Relaxed surfaces of Hf4O5N2 (I4cm)

Miller indices refer to the conventional cell with roughly a = 10.1 Å, c = 10.0 Å. A slab's termination, or an adsorbate's site, needn't be the most stable one. Unless it was free, the lattice is the bulk crystal's, which may come from another functional.

A (111) slab (64 Hf, 32 N and 80 O atoms), relaxed in r2SCAN with the first 80 atoms held:
176
Lattice="14.2383 0 0 7.0352 12.3789 0 0 0 25.7377" pbc="T T F"
O 7.311 3.962 10.571
O 17.694 10.588 10.571
O 2.063 0.908 10.684
N 12.357 1.225 10.722
N 10.772 3.949 10.722
O 12.446 7.534 10.684
N 10.918 10.496 10.679
O 13.919 3.957 10.926
O 3.687 4.357 10.853
O 16.247 7.242 10.853
O 5.039 7.075 10.99
Hf 7.203 1.914 11.152
Hf 14.395 1.872 11.212
Hf 15.805 5.054 11.244
Hf 12.342 5.401 11.212
Hf 15.86 11.506 11.152
Hf 3.687 2.146 11.35
Hf 14.324 8.335 11.35
Hf 10.569 2.007 11.547
Hf 8.989 4.882 11.489
Hf 5.654 5.071 11.5
Hf 6.967 8.197 11.547
Hf 17.839 8.599 11.5
Hf 19.322 11.592 11.489
Hf 10.794 8.558 11.56
Hf 9.172 11.345 11.56
Hf 12.506 11.42 11.735
O 1.809 3.043 11.878
O 14.176 6.258 11.878
N 7.401 6.188 12.002
O 10.562 6.427 12.013
N 8.755 9.237 12.004
N 19.673 9.566 12.002
O 7.205 12.197 12.013
O 5.61 2.983 12.21
O 16.002 9.593 12.21
O 3.793 0.217 12.289
O 12.7 9.38 12.289
N 7.255 0.079 12.353
O 8.64 2.911 12.414
O 17.437 12.263 12.414
N 16.155 5.258 13.324
O 14.164 2.168 13.369
O 12.485 5.053 13.369
O 3.539 2.352 13.483
O 14.43 8.105 13.483
N 11.002 2.26 13.591
O 9.182 5.051 13.596
N 5.238 5.367 13.634
N 17.891 8.091 13.634
O 19.565 11.677 13.596
O 6.8 8.1 13.838
O 10.807 8.5 13.765
O 9.128 11.385 13.765
O 12.158 11.217 13.902
Hf 15.944 3.269 14.064
Hf 7.276 6.015 14.124
Hf 14.322 6.057 14.064
Hf 19.461 9.543 14.124
Hf 8.685 9.197 14.156
Hf 0.17 0.099 14.262
Hf 10.806 6.288 14.262
Hf 3.685 0.363 14.412
Hf 5.168 3.356 14.401
Hf 16.108 9.024 14.401
Hf 12.773 9.214 14.412
Hf 10.878 0.321 14.472
Hf 9.256 3.109 14.472
Hf 17.688 6.15 14.459
Hf 14.086 12.339 14.459
Hf 12.59 3.184 14.647
O 8.928 7.186 14.79
O 7.057 10.401 14.79
N 8.839 1.001 14.916
N 5.519 1.33 14.913
O 7.289 3.96 14.925
N 14.52 10.33 14.913
O 17.681 10.57 14.925
O 1.848 1.356 15.122
O 12.729 7.126 15.122
N 8.857 9.296 7.496
O 7.148 6.185 7.613
O 10.6 6.337 7.624
O 19.546 9.348 7.613
O 7.146 12.274 7.624
O 5.341 3.29 7.699
O 16.136 9.207 7.699
O 10.83 0.172 7.925
O 9.102 3.141 7.925
N 3.716 6.305 7.858
O 13.943 12.256 7.857
N 12.343 9.426 7.96
N 10.692 12.263 7.96
O 12.151 2.928 8.082
Hf 8.737 7.387 8.259
Hf 7.137 10.136 8.259
Hf 8.736 0.941 8.395
Hf 5.191 1.244 8.378
Hf 14.283 10.088 8.378
Hf 7.284 4.238 8.505
Hf 10.498 10.251 8.519
Hf 17.92 10.429 8.505
Hf 1.829 0.617 8.645
Hf 12.721 0.937 8.589
Hf 10.702 4.407 8.589
Hf 12.077 7.474 8.645
Hf 3.815 4.431 8.693
Hf 5.391 7.28 8.684
Hf 16.374 7.317 8.693
Hf 14.003 4.006 8.841
O 7.086 2.092 9.029
N 15.787 5.044 9.05
O 15.957 11.317 9.029
N 14.523 2.039 9.118
N 12.55 5.429 9.118
O 3.439 2.33 9.154
O 14.362 8.028 9.154
O 5.608 5.239 9.376
O 8.932 5.426 9.4
O 17.962 8.476 9.376
O 19.768 11.274 9.4
O 10.295 8.093 9.534
N 7.158 8.308 9.463
O 8.521 11.141 9.534
O 5.358 0.915 10.436
N 9.044 1.12 10.394
O 14.08 10.396 10.436
O 12.794 1.136 15.184
O 10.911 4.372 15.184
O 3.275 4.033 15.318
N 14.379 4.224 15.281
O 15.761 7.044 15.318
N 9.069 9.42 16.211
O 6.966 6.283 16.255
O 5.303 9.142 16.255
O 10.682 6.494 16.372
O 7.323 12.268 16.372
O 5.392 3.445 16.457
N 3.888 6.405 16.459
O 16.296 9.175 16.457
N 12.409 9.573 16.506
N 10.852 12.248 16.506
O 10.812 0.412 16.658
O 9.302 3.008 16.658
O 12.211 2.963 16.787
O 13.931 12.249 16.772
Hf 8.766 0.958 16.99
Hf 5.322 1.368 16.959
Hf 14.455 10.141 16.959
Hf 8.812 7.408 17.059
Hf 7.193 10.191 17.059
Hf 12.957 0.965 17.205
Hf 7.214 4.266 17.15
Hf 10.843 4.599 17.205
Hf 17.91 10.353 17.15
Hf 1.973 0.867 17.273
Hf 3.707 4.459 17.341
Hf 16.345 7.209 17.341
Hf 12.365 7.476 17.273
Hf 10.487 10.245 17.301
Hf 14.248 4.148 17.401
Hf 5.478 7.33 17.517
O 3.514 2.274 17.749
O 14.35 8.121 17.749
O 7.158 2.219 17.789
N 16.035 5.188 17.839
O 8.909 5.326 17.841
O 16.103 11.316 17.789
O 19.669 11.304 17.841
N 14.56 2.099 17.88
N 12.621 5.432 17.88
N 7.248 8.36 18.007
O 5.571 5.261 18.224
O 10.634 8.298 18.154
O 17.963 8.433 18.224
O 8.867 11.335 18.154

A (110) slab (32 Hf, 16 N and 40 O atoms), relaxed in r2SCAN:
88
Lattice="8.7363 0 0 -3.0034 8.2038 0 0 0 29.3221" pbc="T T F"
O 5.077 3.96 7.391
O 6.54 0.422 7.52
O 2.461 5.905 7.649
O 3.288 1.972 7.657
Hf 5.321 1.869 7.897
Hf 3.096 4.108 7.946
Hf 3.175 7.254 8.944
O 5.201 6.844 9.046
Hf 5.953 4.912 9.094
N -0.761 4.988 9.111
O 1.728 3.255 9.164
O 4.589 0.453 9.254
Hf 2.553 1.13 9.517
N 6.298 2.731 9.491
Hf -0.33 3.01 9.454
O 0.472 1.077 9.616
O 3.852 4.611 9.694
Hf 5.742 7.692 10.926
N 3.392 2.124 11.046
Hf -0.312 5.796 11.048
N 3.681 8.133 10.953
Hf 5.489 1.627 11.129
O 6.145 5.534 11.069
N 1.74 5.999 11.118
N -0.824 7.827 11.07
O 0.221 3.537 11.225
Hf 2.423 4.052 11.192
N 6.334 2.819 12.64
Hf 2.946 6.929 12.568
Hf 2.555 1.033 12.71
O 4.668 0.461 12.787
O 0.4 1.03 12.814
O 3.672 4.83 12.762
O 5.145 6.924 12.869
O 1.847 3.107 12.994
N -0.79 5.129 13.047
Hf 5.842 4.931 13.108
Hf -0.269 3.059 13.25
O 3.519 8.06 14.339
Hf 5.582 1.764 14.374
O 3.462 1.974 14.418
O 1.872 6.088 14.368
O -0.812 7.967 14.416
Hf 5.639 8.085 14.605
Hf 2.773 3.983 14.717
O 5.057 3.866 14.906
Hf -0.287 5.866 14.948
O 6.328 6.076 14.905
O 7.742 1.986 14.954
O 0.653 3.958 14.983
Hf 2.598 7.161 16.072
Hf 2.975 0.83 16.214
N 5.08 1.027 16.275
O 4.714 7.209 16.328
O 2.279 2.822 16.453
O -1.202 4.563 16.535
O 3.267 5.131 16.508
O 0.806 0.728 16.56
Hf 5.421 5.134 16.612
N 0.465 6.921 16.683
Hf 0.079 2.827 16.754
O 3.088 7.639 18.097
Hf 5.29 8.154 18.13
N 7.61 1.897 18.205
Hf -0.381 5.729 18.193
O 3.278 1.432 18.253
Hf 5.558 1.694 18.274
N 5.046 3.725 18.252
N 6.258 6.226 18.276
Hf 2.876 3.59 18.396
N 0.815 4.031 18.369
O 0.986 0.509 19.628
O 3.339 5.179 19.706
Hf 5.42 5.232 19.805
N 0.428 6.833 19.831
Hf 2.537 7.112 19.868
O -1.281 4.555 20.068
Hf 3.087 0.81 20.228
N 5.109 0.886 20.211
O 4.594 7.357 20.158
O 2.334 2.743 20.276
Hf 0.308 3.152 20.379
Hf 0.23 0.006 21.376
Hf -0.549 5.971 21.425
O -0.405 1.803 21.673
O 6.154 6.074 21.665
O 0.67 4.524 21.802
O -0.793 8.062 21.931

A (101) slab (32 Hf, 16 N and 40 O atoms), relaxed in r2SCAN with the first 36 atoms held:
88
Lattice="8.7363 0 0 -2.8665 8.2526 0 0 0 28.0932" pbc="T T F"
O 0.745 1.34 11.366
O 6.247 3.045 11.362
Hf -0.304 3.259 11.485
N 3.47 5.113 11.494
Hf 5.622 5.061 11.585
O 0.978 7.038 11.656
N 3.438 2.072 12.869
Hf 8.598 0.098 13.044
Hf 5.558 1.889 13.016
O -0.872 8.108 12.96
O 3.481 8.082 13.024
N 0.887 4.215 13.06
Hf -0.304 6.058 13.088
O 6.247 6.273 13.211
O 7.715 2.174 13.266
Hf 2.99 4.087 13.285
O 5.279 3.978 13.475
Hf 2.914 0.971 14.619
O 0.791 1.15 14.671
O 0.745 7.132 14.684
Hf 0.246 3.193 14.845
N 3.438 5.464 14.812
O -1.021 5.071 14.925
O 5.043 7.567 14.922
Hf 5.558 5.431 15.045
N 5.045 1.258 15.054
Hf 2.934 7.495 15.145
O 2.409 2.981 15.215
N 7.907 2.286 16.429
O 0.791 4.378 16.52
Hf 0.039 0.344 16.575
O 2.243 0.274 16.584
N 5.045 3.992 16.62
Hf 2.914 4.513 16.648
Hf -0.138 6.312 16.604
O 1.994 6.508 16.771
O 4.376 0.112 7.285
O 3.774 5.287 7.408
N 0.7 1.238 7.7
O 5.922 2.97 7.658
O 2.225 3.278 7.703
Hf 5.899 5.009 7.782
Hf 3.137 7.225 7.801
Hf 2.744 1.161 7.986
N -0.778 5.108 8.027
Hf 0.244 3.233 8.116
O 5.378 6.989 8.159
O 6.541 0.278 9.247
Hf 3.055 4.382 9.242
N 2.197 6.317 9.291
Hf 0.052 0.286 9.363
Hf 5.757 2.198 9.516
N -0.667 8.043 9.501
O 3.572 2.229 9.602
O 7.868 2.342 9.602
O 5.209 4.483 9.572
Hf 0.087 6.079 9.655
O 1.058 3.958 9.913
O 5.048 0.902 11.143
Hf 3.05 7.176 11.096
O 5.193 7.277 11.119
N -1.019 5.247 11.234
Hf 2.93 0.732 11.306
Hf 5.85 2.058 16.802
O 6.355 6.469 16.817
O 3.85 8.172 17.067
O 2.254 3.135 18.238
Hf 0.023 3.158 18.21
O -0.83 5.097 18.226
N 4.659 1.186 18.367
O 3.628 5.48 18.435
Hf 5.751 4.934 18.496
O 0.397 7.248 18.533
N 0.455 1.037 18.626
Hf 2.638 7.427 18.734
O 6.687 2.994 18.794
Hf 2.589 0.99 18.907
Hf 2.735 4.21 19.928
N 6.3 6.301 19.918
Hf 5.37 2.014 20.03
Hf -0.29 6.08 19.987
O 0.539 4.014 20.11
O 4.797 4.058 20.145
N 6.589 0.301 20.203
O 1.92 6.12 20.269
Hf 5.835 8.159 20.252
O 3.243 2.192 20.465
O -0.796 8.111 20.623

A (211) slab (48 Hf, 24 N and 60 O atoms), relaxed in r2SCAN with the first 50 atoms held:
132
Lattice="8.7363 0 0 -0.1369 14.2377 0 0 0 28.1304" pbc="T T F"
Hf 8.56 2.051 11.626
O 2.353 8.867 11.678
O 1.985 12.665 11.739
O 1.889 1.456 11.812
O 6.191 5.015 11.767
O 5.118 10.528 12.421
O 0.736 10.582 12.378
N 0.693 3.806 12.471
O 0.884 6.969 12.561
Hf 2.868 10.751 12.572
O 5.219 14.143 12.589
Hf 2.742 3.392 12.712
N 5.161 7.367 12.66
Hf 3.17 0.03 12.802
Hf 3.042 7.222 12.845
O 7.855 8.875 13.382
Hf 5.908 12.316 13.442
N 8.028 12.548 13.408
N 3.554 5.188 13.489
N 3.897 1.871 13.597
O 7.809 5.572 13.595
N 8.132 1.63 13.737
Hf 5.981 1.54 13.789
Hf 5.685 5.625 13.774
O 3.556 9.133 13.806
O 3.751 12.437 13.802
Hf 5.665 8.96 13.963
Hf 8.56 3.673 14.414
Hf 8.552 10.719 14.372
O 6.356 3.665 14.484
O 1.939 10.848 14.506
N 1.979 0.07 14.645
Hf 0.001 7.205 14.635
O 1.889 3.217 14.84
Hf 8.475 14.084 14.775
O 2.252 7.227 14.904
O 6.605 7.291 14.878
N 6.421 10.75 14.892
O 6.186 13.896 14.885
O 0.69 5.333 15.432
Hf 2.799 5.111 15.505
Hf 3.17 1.652 15.59
O 0.486 9.133 15.725
Hf 2.483 12.531 15.679
O 5.356 1.776 15.804
Hf 2.69 9.198 15.752
O 4.988 5.574 15.866
O 4.755 8.603 15.939
O 0.321 12.162 15.894
O 3.739 3.492 16.504
O 8.545 2.011 7.457
O 8.578 5.404 7.548
O 7.743 8.33 7.674
Hf 5.919 8.911 7.681
N 6.388 10.676 8.198
O 2.353 3.577 8.334
Hf 0.301 3.652 8.391
O 2.402 7.035 8.385
N 2.202 0.172 8.607
Hf 0.137 0.465 8.691
Hf 0.284 6.947 8.682
O 6.822 14.143 8.715
Hf 8.411 10.388 8.795
N 5.144 5.315 9.247
N 0.591 12.085 9.336
O 4.998 1.86 9.369
Hf 3.093 5.17 9.363
N 5.069 8.624 9.449
O 4.677 12.624 9.395
N 0.936 8.939 9.491
Hf 2.884 1.794 9.748
Hf 2.649 12.831 9.7
O 0.772 2.111 9.771
Hf 2.949 8.532 9.765
O 1.026 5.415 9.967
O 7.736 3.776 10.125
Hf 5.454 10.898 10.133
Hf 5.852 0.073 10.284
Hf 5.605 3.563 10.294
O 3.351 10.676 10.328
N 7.712 7.149 10.491
Hf 5.627 6.802 10.588
O 7.584 10.259 10.628
O 3.738 0.161 10.758
N 3.529 3.658 10.843
O 3.363 6.767 10.805
O 8.333 0.083 10.897
O 6.425 12.407 11.241
Hf 8.539 12.301 11.31
Hf 8.366 5.343 11.497
Hf 0.158 8.709 11.455
O 6.425 2.054 11.681
O 8.032 3.491 16.547
N 3.562 10.996 16.615
Hf 5.867 3.566 16.745
Hf 5.616 10.578 16.748
O 3.741 14.135 16.732
N 8.121 0.228 16.775
O 8.174 7.063 16.758
Hf 6.069 7.133 16.899
Hf 6.018 0.206 17.049
O 1.984 1.675 17.404
Hf 0.142 5.133 17.582
N 2.29 5.52 17.585
O 1.886 12.756 17.701
Hf 0.219 8.738 17.806
N 2.337 8.797 17.843
N 6.802 9.11 17.832
N 6.399 12.252 17.805
Hf 8.536 12.781 17.839
O 6.583 1.985 18.037
O 6.748 5.388 18.048
Hf 8.654 1.797 18.119
Hf 2.549 10.903 18.435
Hf 2.695 3.352 18.504
O 0.484 10.706 18.507
O 4.777 3.929 18.636
Hf 3.059 0.09 18.747
N 0.685 3.617 18.864
Hf 2.589 6.919 18.909
N 4.943 7.29 18.908
O 4.52 10.316 18.928
O 4.983 14.144 19.022
O 0.49 0.075 19.137
O 0.571 7.181 19.134
Hf 5.876 9.099 19.553
Hf 5.333 12.19 19.581
O 3.123 1.807 19.687
Hf 5.274 5.431 19.665
O 3.285 12.384 19.757
O 3.438 5.583 20.293
O 6.357 10.776 20.599
